Relaxed structures from a DFT study of the reaction Si-H* + GaMe3 → Si-GaMe2* + CH4 (ligand exchange on a hydrogen-ended surface) on Si(111), with one H on each top Si atom

They can include metastable forms, forms that only their symmetry keeps from distorting, and reference structures, such as a clean host or a free molecule. Many lattices were held, and may come from another functional. Learned potentials proposed many of the starting structures, and made any amorphous part.

A slab (3 C, 1 Ga, 27 H and 54 Si atoms), relaxed in r2SCAN+rVV10 with the first 27 atoms held:
85
Lattice="11.531 0 0 -5.7655 9.9861 0 0 0 25" pbc="T T F"
H 1.922 1.11 6
H 5.765 1.11 6
H 9.609 1.11 6
H 0 4.438 6
H 3.844 4.438 6
H 7.687 4.438 6
H -1.922 7.767 6
H 1.922 7.767 6
H 5.766 7.767 6
Si 1.922 1.11 7.496
Si 5.765 1.11 7.496
Si 9.609 1.11 7.496
Si 0 4.438 7.496
Si 3.844 4.438 7.496
Si 7.687 4.438 7.496
Si -1.922 7.767 7.496
Si 1.922 7.767 7.496
Si 5.766 7.767 7.496
Si 0 0 8.28
Si 3.844 0 8.28
Si 7.687 0 8.28
Si -1.922 3.329 8.28
Si 1.922 3.329 8.28
Si 5.766 3.329 8.28
Si -3.844 6.657 8.28
Si 0 6.657 8.28
Si 3.844 6.657 8.28
Si 0 -0.001 10.627
Si 7.691 0 10.627
Si -1.92 3.33 10.63
Si 1.922 3.328 10.627
Si 5.766 3.327 10.63
Si -0.001 6.66 10.627
Si 3.843 6.654 10.627
Si 7.687 6.656 10.63
Si -1.922 9.985 10.627
Si 0.002 2.218 11.413
Si 3.844 2.217 11.413
Si 7.691 2.218 11.417
Si -1.921 5.549 11.419
Si 1.919 5.548 11.409
Si 5.765 5.546 11.418
Si -3.844 8.876 11.413
Si 0.003 8.879 11.409
Si 3.846 8.872 11.409
Si 0.003 2.216 13.762
Si 3.843 2.217 13.762
Si 7.694 2.206 13.77
Si 1.916 5.549 13.757
Si 5.755 5.547 13.772
Si -1.913 5.556 13.773
Si -3.843 8.876 13.763
Si 0.006 8.88 13.756
Si 3.848 8.868 13.757
Si 1.923 1.107 14.527
Si 5.765 1.109 14.529
Si 9.62 1.096 14.523
Si 0.002 4.433 14.53
Si 3.831 4.434 14.523
Si 7.689 4.436 14.497
Si -1.915 7.779 14.523
Si 1.924 7.766 14.522
Si 5.769 7.766 14.531
H 1.923 1.108 16.022
H 5.764 1.103 16.024
H 9.633 1.073 16.014
H 0.009 4.433 16.025
H 3.805 4.434 16.014
H 7.689 4.432 16.005
H -1.901 7.802 16.015
H 1.923 7.767 16.017
H 5.766 7.769 16.026
H 8.111 1.903 17.82
H 5.301 5.337 17.8
H -1.859 6.061 17.798
H 9.661 2.773 17.873
H 5.272 3.562 17.894
H -3.386 6.967 17.879
Ga 7.696 4.433 18.167
C 8.656 2.72 18.3
C 5.733 4.466 18.299
C -2.832 6.122 18.293
H 8.765 2.461 19.36
H 5.455 4.529 19.358
H -2.645 6.339 19.351

A slab (3 C, 1 Ga, 27 H and 54 Si atoms), relaxed in r2SCAN+rVV10 with the first 27 atoms held:
85
Lattice="11.531 0 0 -5.7655 9.9861 0 0 0 25" pbc="T T F"
H 1.922 1.11 6
H 5.765 1.11 6
H 9.609 1.11 6
H 0 4.438 6
H 3.844 4.438 6
H 7.687 4.438 6
H -1.922 7.767 6
H 1.922 7.767 6
H 5.766 7.767 6
Si 1.922 1.11 7.496
Si 5.765 1.11 7.496
Si 9.609 1.11 7.496
Si 0 4.438 7.496
Si 3.844 4.438 7.496
Si 7.687 4.438 7.496
Si -1.922 7.767 7.496
Si 1.922 7.767 7.496
Si 5.766 7.767 7.496
Si 0 0 8.28
Si 3.844 0 8.28
Si 7.687 0 8.28
Si -1.922 3.329 8.28
Si 1.922 3.329 8.28
Si 5.766 3.329 8.28
Si -3.844 6.657 8.28
Si 0 6.657 8.28
Si 3.844 6.657 8.28
Si 0 0 10.625
Si 7.689 0.009 10.632
Si 1.923 3.328 10.626
Si 5.767 3.327 10.63
Si 9.606 3.332 10.631
Si -0.005 6.659 10.626
Si 3.844 6.655 10.625
Si 7.687 6.654 10.628
Si -1.922 9.985 10.627
Si 0 2.219 11.406
Si 3.844 2.216 11.411
Si 7.688 2.227 11.437
Si -1.923 5.549 11.423
Si 1.918 5.55 11.401
Si 5.764 5.546 11.415
Si -3.845 8.874 11.409
Si 0.004 8.879 11.408
Si 3.844 8.874 11.407
Si 1.914 5.548 13.746
Si 0.002 2.218 13.753
Si 3.841 2.216 13.761
Si 7.688 2.241 13.8
Si -1.943 5.538 13.776
Si 5.78 5.528 13.765
Si -3.843 8.874 13.758
Si 0.003 8.879 13.756
Si 3.847 8.869 13.755
Si 1.921 1.106 14.52
Si 5.765 1.109 14.527
Si 9.617 1.102 14.513
Si -0.004 4.437 14.514
Si 3.834 4.44 14.506
Si -1.918 7.767 14.513
Si 1.923 7.764 14.516
Si 5.768 7.753 14.513
Si 7.687 4.448 14.627
H 1.918 1.108 16.016
H 5.745 1.095 16.025
H 9.661 1.072 16.005
H 0.022 4.42 16.01
H 3.79 4.44 15.998
H -1.916 7.799 16.007
H 1.924 7.76 16.013
H 5.777 7.753 16.014
Ga 7.551 4.769 17.03
H 7.796 2.157 17.473
H -1.559 5.62 17.468
H 5.386 3.507 17.676
H 5.18 5.253 17.83
C 5.877 4.426 18.003
C -2.51 5.64 18.001
H 9.425 2.607 18.07
H -2.784 6.688 18.165
C 8.497 2.089 18.311
H 8.714 1.034 18.474
H -2.387 5.174 18.982
H 6.078 4.367 19.077
H 8.047 2.518 19.205

A slab (3 C, 1 Ga, 27 H and 54 Si atoms), relaxed in r2SCAN+rVV10 with the first 27 atoms held:
85
Lattice="11.531 0 0 -5.7655 9.9861 0 0 0 25" pbc="T T F"
H 1.922 1.11 6
H 5.765 1.11 6
H 9.609 1.11 6
H 0 4.438 6
H 3.844 4.438 6
H 7.687 4.438 6
H -1.922 7.767 6
H 1.922 7.767 6
H 5.766 7.767 6
Si 1.922 1.11 7.496
Si 5.765 1.11 7.496
Si 9.609 1.11 7.496
Si 0 4.438 7.496
Si 3.844 4.438 7.496
Si 7.687 4.438 7.496
Si -1.922 7.767 7.496
Si 1.922 7.767 7.496
Si 5.766 7.767 7.496
Si 0 0 8.28
Si 3.844 0 8.28
Si 7.687 0 8.28
Si -1.922 3.329 8.28
Si 1.922 3.329 8.28
Si 5.766 3.329 8.28
Si -3.844 6.657 8.28
Si 0 6.657 8.28
Si 3.844 6.657 8.28
Si 0.001 0 10.627
Si 3.843 0 10.627
Si 7.691 0 10.626
Si -1.92 3.33 10.629
Si 1.922 3.328 10.627
Si 5.767 3.326 10.629
Si -3.845 6.658 10.629
Si -0.001 6.661 10.626
Si 3.843 6.655 10.626
Si 0.002 2.219 11.414
Si 3.844 2.217 11.414
Si 7.691 2.218 11.415
Si 1.919 5.548 11.409
Si 5.765 5.546 11.414
Si -1.92 5.55 11.415
Si -3.844 8.877 11.414
Si 0.004 8.88 11.409
Si 3.847 8.872 11.409
Si 0.003 2.217 13.764
Si 3.844 2.218 13.763
Si 7.695 2.207 13.768
Si 1.916 5.55 13.757
Si 5.754 5.549 13.767
Si -1.912 5.558 13.767
Si -3.842 8.877 13.764
Si 0.007 8.881 13.757
Si 3.848 8.869 13.756
Si 1.924 1.109 14.528
Si 5.767 1.111 14.528
Si 9.621 1.097 14.522
Si 0.001 4.435 14.529
Si 3.831 4.436 14.522
Si 7.69 4.439 14.486
Si -1.914 7.779 14.523
Si 1.925 7.767 14.522
Si 5.77 7.767 14.53
H 1.924 1.109 16.023
H 5.768 1.106 16.024
H 9.632 1.072 16.013
H 0.004 4.438 16.024
H 3.808 4.439 16.013
H 7.689 4.443 15.991
H -1.9 7.798 16.014
H 1.925 7.767 16.017
H 5.765 7.767 16.025
H 8.155 1.927 17.815
H 9.683 2.836 17.796
H 5.295 3.524 17.84
H 5.27 5.301 17.848
H -3.437 6.983 17.841
H -1.884 6.118 17.865
Ga 7.691 4.448 18.158
C 8.698 2.761 18.265
C 5.729 4.417 18.296
C -2.885 6.161 18.303
H 8.858 2.515 19.322
H 5.453 4.409 19.357
H -2.767 6.405 19.366

A slab (3 C, 1 Ga, 27 H and 54 Si atoms), relaxed in r2SCAN+rVV10 with the first 27 atoms held:
85
Lattice="11.531 0 0 -5.7655 9.9861 0 0 0 25" pbc="T T F"
H 1.922 1.11 6
H 5.765 1.11 6
H 9.609 1.11 6
H 0 4.438 6
H 3.844 4.438 6
H 7.687 4.438 6
H -1.922 7.767 6
H 1.922 7.767 6
H 5.766 7.767 6
Si 1.922 1.11 7.496
Si 5.765 1.11 7.496
Si 9.609 1.11 7.496
Si 0 4.438 7.496
Si 3.844 4.438 7.496
Si 7.687 4.438 7.496
Si -1.922 7.767 7.496
Si 1.922 7.767 7.496
Si 5.766 7.767 7.496
Si 0 0 8.28
Si 3.844 0 8.28
Si 7.687 0 8.28
Si -1.922 3.329 8.28
Si 1.922 3.329 8.28
Si 5.766 3.329 8.28
Si -3.844 6.657 8.28
Si 0 6.657 8.28
Si 3.844 6.657 8.28
Si 0 0 10.626
Si 3.844 -0.001 10.627
Si 7.69 0 10.627
Si -1.921 3.33 10.629
Si 1.922 3.329 10.627
Si 5.767 3.328 10.629
Si -3.845 6.658 10.63
Si -0.001 6.66 10.626
Si 3.843 6.656 10.627
Si 0.002 2.218 11.413
Si 3.844 2.217 11.411
Si 7.69 2.218 11.416
Si -1.92 5.55 11.415
Si 1.919 5.549 11.409
Si 5.765 5.547 11.416
Si -3.844 8.877 11.413
Si 0.003 8.879 11.411
Si 3.846 8.874 11.411
Si 0.003 2.217 13.762
Si 3.843 2.218 13.759
Si 7.694 2.208 13.769
Si -1.911 5.558 13.768
Si 1.917 5.551 13.757
Si 5.754 5.551 13.77
Si -3.843 8.878 13.762
Si 0.006 8.88 13.759
Si 3.847 8.872 13.76
Si 1.925 1.109 14.526
Si 5.764 1.111 14.527
Si 9.62 1.101 14.526
Si 0.003 4.434 14.527
Si 3.831 4.435 14.521
Si 7.69 4.44 14.485
Si -1.917 7.779 14.524
Si 1.924 7.767 14.525
Si 5.769 7.77 14.531
H 1.927 1.109 16.021
H 5.758 1.11 16.022
H 9.63 1.086 16.018
H 0.009 4.432 16.022
H 3.805 4.433 16.012
H 7.693 4.442 15.991
H -1.907 7.795 16.016
H 1.925 7.765 16.02
H 5.769 7.777 16.025
H 7.718 1.917 17.595
H 5.454 5.689 17.615
H -1.707 5.751 17.654
H 5.103 3.986 17.983
H 9.339 2.475 18.062
Ga 7.652 4.441 18.143
H -3.016 6.884 18.056
C 5.728 4.841 18.249
C 8.271 2.577 18.269
C -2.579 5.912 18.294
H 8.092 2.216 19.289
H 5.486 5.122 19.281
H -2.213 5.954 19.327

A slab (3 C, 1 Ga, 27 H and 54 Si atoms), relaxed in r2SCAN+rVV10 with the first 27 atoms held:
85
Lattice="11.531 0 0 -5.7655 9.9861 0 0 0 25" pbc="T T F"
H 1.922 1.11 6
H 5.766 1.11 6
H 9.609 1.11 6
H 0 4.438 6
H 3.844 4.438 6
H 7.687 4.438 6
H -1.922 7.767 6
H 1.922 7.767 6
H 5.766 7.767 6
Si 1.922 1.11 7.496
Si 5.766 1.11 7.496
Si 9.609 1.11 7.496
Si 0 4.438 7.496
Si 3.844 4.438 7.496
Si 7.687 4.438 7.496
Si -1.922 7.767 7.496
Si 1.922 7.767 7.496
Si 5.766 7.767 7.496
Si 0 0 8.28
Si 3.844 0 8.28
Si 7.687 0 8.28
Si -1.922 3.329 8.28
Si 1.922 3.329 8.28
Si 5.766 3.329 8.28
Si -3.844 6.658 8.28
Si 0 6.658 8.28
Si 3.844 6.658 8.28
Si 0.001 0 10.627
Si 3.843 0 10.627
Si 7.686 0 10.626
Si -1.922 3.328 10.629
Si 1.922 3.328 10.628
Si 5.765 3.329 10.629
Si -3.842 6.658 10.629
Si 0.001 6.655 10.626
Si 3.846 6.659 10.626
Si 0.001 2.218 11.415
Si 3.843 2.219 11.415
Si 7.687 2.218 11.415
Si -1.92 5.547 11.415
Si 1.926 5.548 11.408
Si 5.767 5.549 11.414
Si -3.843 8.877 11.415
Si 0 8.873 11.408
Si 3.843 8.879 11.408
Si 0.002 2.217 13.766
Si 3.844 2.218 13.766
Si 7.685 2.207 13.767
Si -1.909 5.549 13.769
Si 1.927 5.549 13.755
Si 5.759 5.556 13.767
Si -3.843 8.877 13.766
Si 0 8.87 13.755
Si 3.841 8.879 13.755
Si 1.924 1.108 14.531
Si 5.761 1.097 14.523
Si 9.612 1.107 14.529
Si 0.013 4.436 14.524
Si 3.844 4.437 14.527
Si 7.688 4.437 14.492
Si -1.921 7.768 14.528
Si 1.924 7.766 14.52
Si 5.761 7.777 14.524
H 1.923 1.108 16.026
H 5.756 1.074 16.014
H 9.608 1.097 16.024
H 0.035 4.441 16.016
H 3.837 4.446 16.022
H 7.687 4.437 15.998
H -1.91 7.77 16.023
H 1.924 7.767 16.015
H 5.745 7.794 16.015
H 5.539 3.088 17.644
H -1.62 3.265 17.648
H -3.948 6.965 17.654
H 6.869 1.98 18.041
H 5.951 6.372 18.034
H -1.323 4.969 18.053
Ga 7.673 4.44 18.176
C 6.407 2.938 18.292
C -1.925 4.091 18.297
C 7.009 6.288 18.293
H 6.031 2.869 19.319
H -1.683 3.795 19.324
H 7.129 6.642 19.323

A slab (2 C, 1 Ga, 23 H and 54 Si atoms), relaxed in r2SCAN+rVV10 with the first 27 atoms held:
80
Lattice="11.531 0 0 -5.7655 9.9861 0 0 0 25" pbc="T T F"
H 1.922 1.11 6
H 5.765 1.11 6
H 9.609 1.11 6
H 0 4.438 6
H 3.844 4.438 6
H 7.687 4.438 6
H -1.922 7.767 6
H 1.922 7.767 6
H 5.766 7.767 6
Si 1.922 1.11 7.496
Si 5.765 1.11 7.496
Si 9.609 1.11 7.496
Si 0 4.438 7.496
Si 3.844 4.438 7.496
Si 7.687 4.438 7.496
Si -1.922 7.767 7.496
Si 1.922 7.767 7.496
Si 5.766 7.767 7.496
Si 0 0 8.28
Si 3.844 0 8.28
Si 7.687 0 8.28
Si -1.922 3.329 8.28
Si 1.922 3.329 8.28
Si 5.766 3.329 8.28
Si -3.844 6.657 8.28
Si 0 6.657 8.28
Si 3.844 6.657 8.28
Si 0 0 10.628
Si 3.843 0 10.628
Si 7.691 0.002 10.627
Si -1.923 3.331 10.629
Si 1.922 3.328 10.629
Si 5.767 3.327 10.628
Si -3.842 6.656 10.628
Si 0.001 6.655 10.624
Si 3.847 6.657 10.629
Si -0.001 2.219 11.413
Si 3.845 2.219 11.415
Si 7.689 2.219 11.417
Si -1.919 5.549 11.416
Si 1.923 5.548 11.41
Si 5.769 5.545 11.415
Si -3.844 8.876 11.412
Si 0.004 8.875 11.399
Si 3.846 8.876 11.416
Si 0.004 8.875 13.743
Si -0.003 2.22 13.764
Si 3.843 2.217 13.768
Si 7.682 2.235 13.768
Si -1.937 5.543 13.767
Si 1.922 5.547 13.76
Si 5.782 5.534 13.767
Si -3.843 8.877 13.762
Si 3.847 8.875 13.769
Si 1.919 1.109 14.526
Si 5.768 1.101 14.515
Si 9.602 1.113 14.522
Si -0.004 4.441 14.519
Si 3.846 4.44 14.52
Si -1.915 7.77 14.511
Si 1.921 7.766 14.519
Si 5.771 7.757 14.522
Si 7.696 4.437 14.59
H 1.919 1.107 16.022
H 5.762 1.065 16.008
H 9.605 1.121 16.02
H 0 4.433 16.016
H 3.834 4.45 16.016
H -1.901 7.801 16.005
H 1.91 7.768 16.015
H 5.779 7.751 16.02
Ga 7.625 4.477 17.001
H 5.469 3.122 17.448
H -1.764 5.801 17.575
C 6.416 3.273 17.969
C -2.764 5.717 18.005
H -3.217 6.714 17.971
H 6.897 2.292 18.057
H 6.222 3.647 18.977
H -2.687 5.414 19.052

A slab (2 C, 1 Ga, 23 H and 54 Si atoms), relaxed in r2SCAN+rVV10 with the first 27 atoms held:
80
Lattice="11.531 0 0 -5.7655 9.9861 0 0 0 25" pbc="T T F"
H 1.922 1.11 6
H 5.765 1.11 6
H 9.609 1.11 6
H 0 4.438 6
H 3.844 4.438 6
H 7.687 4.438 6
H -1.922 7.767 6
H 1.922 7.767 6
H 5.766 7.767 6
Si 1.922 1.11 7.496
Si 5.765 1.11 7.496
Si 9.609 1.11 7.496
Si 0 4.438 7.496
Si 3.844 4.438 7.496
Si 7.687 4.438 7.496
Si -1.922 7.767 7.496
Si 1.922 7.767 7.496
Si 5.766 7.767 7.496
Si 0 0 8.28
Si 3.844 0 8.28
Si 7.687 0 8.28
Si -1.922 3.329 8.28
Si 1.922 3.329 8.28
Si 5.766 3.329 8.28
Si -3.844 6.657 8.28
Si 0 6.657 8.28
Si 3.844 6.657 8.28
Si 0 0 10.627
Si 3.841 0 10.628
Si 7.685 0.001 10.624
Si 1.921 3.328 10.628
Si 5.767 3.328 10.628
Si 9.605 3.328 10.629
Si -0.004 6.652 10.629
Si 3.842 6.655 10.627
Si 7.687 6.657 10.628
Si -0.001 2.22 11.411
Si 3.844 2.219 11.412
Si 7.687 2.216 11.42
Si -1.927 5.545 11.421
Si 1.921 5.546 11.416
Si 5.765 5.548 11.412
Si -3.845 8.875 11.416
Si 0 8.873 11.405
Si 3.841 8.876 11.401
Si 3.84 8.876 13.746
Si -0.003 2.218 13.761
Si 3.844 2.218 13.763
Si 7.684 2.234 13.772
Si -1.945 5.539 13.774
Si 1.919 5.545 13.77
Si 5.78 5.544 13.761
Si -3.846 8.877 13.769
Si 0 8.873 13.751
Si 1.921 1.112 14.525
Si 5.767 1.104 14.515
Si 9.606 1.105 14.513
Si -0.011 4.438 14.523
Si 3.852 4.441 14.519
Si -1.919 7.765 14.519
Si 1.922 7.768 14.518
Si 5.756 7.767 14.514
Si 7.678 4.433 14.596
H 1.918 1.113 16.021
H 5.752 1.088 16.011
H 9.628 1.083 16.008
H -0.015 4.431 16.021
H 3.869 4.436 16.019
H -1.892 7.781 16.014
H 1.925 7.779 16.014
H 5.726 7.786 16.007
Ga 7.57 4.512 17.007
H -3.777 7.077 17.376
H 8.39 2.183 17.718
H 6.652 2.323 17.93
C 7.375 6.226 17.943
C 7.599 2.855 18.058
H 6.309 6.398 18.129
H 7.878 6.18 18.913
H 7.736 3.067 19.121

A slab (2 C, 1 Ga, 23 H and 54 Si atoms), relaxed in r2SCAN+rVV10 with the first 27 atoms held:
80
Lattice="11.531 0 0 -5.7655 9.9861 0 0 0 25" pbc="T T F"
H 1.922 1.11 6
H 5.766 1.11 6
H 9.609 1.11 6
H 0 4.438 6
H 3.844 4.438 6
H 7.687 4.438 6
H -1.922 7.767 6
H 1.922 7.767 6
H 5.766 7.767 6
Si 1.922 1.11 7.496
Si 5.766 1.11 7.496
Si 9.609 1.11 7.496
Si 0 4.438 7.496
Si 3.844 4.438 7.496
Si 7.687 4.438 7.496
Si -1.922 7.767 7.496
Si 1.922 7.767 7.496
Si 5.766 7.767 7.496
Si 0 0 8.28
Si 3.844 0 8.28
Si 7.687 0 8.28
Si -1.922 3.329 8.28
Si 1.922 3.329 8.28
Si 5.766 3.329 8.28
Si -3.844 6.658 8.28
Si 0 6.658 8.28
Si 3.844 6.658 8.28
Si 0.001 0 10.627
Si 3.843 0 10.628
Si 7.686 0.001 10.624
Si 1.923 3.328 10.628
Si 5.769 3.329 10.628
Si 9.607 3.328 10.628
Si -3.844 6.657 10.628
Si -0.002 6.655 10.629
Si 3.844 6.653 10.627
Si 0.001 2.22 11.411
Si 3.846 2.219 11.412
Si 7.689 2.216 11.417
Si -1.924 5.546 11.416
Si 1.922 5.547 11.416
Si 5.767 5.547 11.417
Si -3.844 8.875 11.416
Si 0.001 8.875 11.409
Si 3.842 8.875 11.4
Si 3.842 8.875 13.744
Si 0 2.217 13.762
Si 3.848 2.22 13.763
Si 7.691 2.233 13.767
Si -1.941 5.539 13.767
Si 1.921 5.545 13.77
Si 5.783 5.544 13.767
Si -3.844 8.878 13.769
Si 0.002 8.875 13.758
Si 1.925 1.112 14.526
Si 5.772 1.109 14.518
Si 9.61 1.103 14.513
Si -0.009 4.438 14.521
Si 3.853 4.441 14.521
Si -1.918 7.763 14.519
Si 1.925 7.768 14.519
Si 5.759 7.768 14.516
Si 7.683 4.432 14.591
H 1.924 1.115 16.022
H 5.762 1.106 16.016
H 9.628 1.079 16.007
H -0.019 4.433 16.02
H 3.861 4.434 16.02
H -1.897 7.771 16.016
H 1.932 7.776 16.016
H 5.73 7.791 16.01
Ga 7.741 4.488 17.002
H -3.843 7.04 17.434
H 7.797 1.969 17.573
H 9.301 2.767 18.02
C 8.211 2.876 18.018
C 7.342 6.151 17.963
H 6.254 6.237 18.069
H 7.777 6.13 18.965
H 7.877 2.959 19.055

A slab (2 C, 1 Ga, 23 H and 54 Si atoms), relaxed in r2SCAN+rVV10 with the first 27 atoms held:
80
Lattice="11.531 0 0 -5.7655 9.9861 0 0 0 25" pbc="T T F"
H 1.922 1.11 6
H 5.765 1.11 6
H 9.609 1.11 6
H 0 4.438 6
H 3.844 4.438 6
H 7.687 4.438 6
H -1.922 7.767 6
H 1.922 7.767 6
H 5.766 7.767 6
Si 1.922 1.11 7.496
Si 5.765 1.11 7.496
Si 9.609 1.11 7.496
Si 0 4.438 7.496
Si 3.844 4.438 7.496
Si 7.687 4.438 7.496
Si -1.922 7.767 7.496
Si 1.922 7.767 7.496
Si 5.766 7.767 7.496
Si 0 0 8.28
Si 3.844 0 8.28
Si 7.687 0 8.28
Si -1.922 3.329 8.28
Si 1.922 3.329 8.28
Si 5.766 3.329 8.28
Si -3.844 6.657 8.28
Si 0 6.657 8.28
Si 3.844 6.657 8.28
Si 7.689 0.002 10.629
Si -1.922 3.33 10.629
Si 1.922 3.327 10.628
Si 5.767 3.328 10.628
Si -3.842 6.654 10.628
Si 0 6.657 10.624
Si 3.846 6.657 10.628
Si -1.923 9.985 10.628
Si 5.765 9.985 10.627
Si -0.001 2.217 11.411
Si 3.845 2.217 11.414
Si 7.689 2.22 11.418
Si -1.918 5.548 11.416
Si 1.922 5.548 11.405
Si 5.767 5.546 11.414
Si -3.845 8.874 11.411
Si 0.002 8.875 11.407
Si 3.844 8.875 11.416
Si -0.002 2.215 13.76
Si 3.841 2.215 13.765
Si 7.683 2.234 13.771
Si -1.932 5.537 13.766
Si 1.922 5.545 13.751
Si 5.78 5.531 13.764
Si -3.845 8.872 13.762
Si 0.001 8.873 13.756
Si 3.843 8.874 13.769
Si 1.919 1.104 14.525
Si 5.767 1.104 14.52
Si 9.603 1.112 14.523
Si 0.002 4.435 14.515
Si 3.842 4.438 14.515
Si -1.921 7.762 14.515
Si 1.92 7.761 14.521
Si 5.767 7.753 14.519
Si 7.695 4.439 14.587
H 1.919 1.104 16.021
H 5.765 1.085 16.016
H 9.609 1.117 16.022
H 0.023 4.421 16.01
H 3.817 4.444 16.01
H 5.779 7.745 16.018
H -1.923 7.782 16.011
H 1.913 7.755 16.017
Ga 7.67 4.512 16.996
H -1.586 5.718 17.401
H 5.598 3.044 17.508
C 6.095 3.888 17.988
H 5.373 4.712 18.033
C -2.349 5.24 18.014
H -1.883 4.42 18.571
H -2.722 5.961 18.749
H 6.364 3.62 19.012
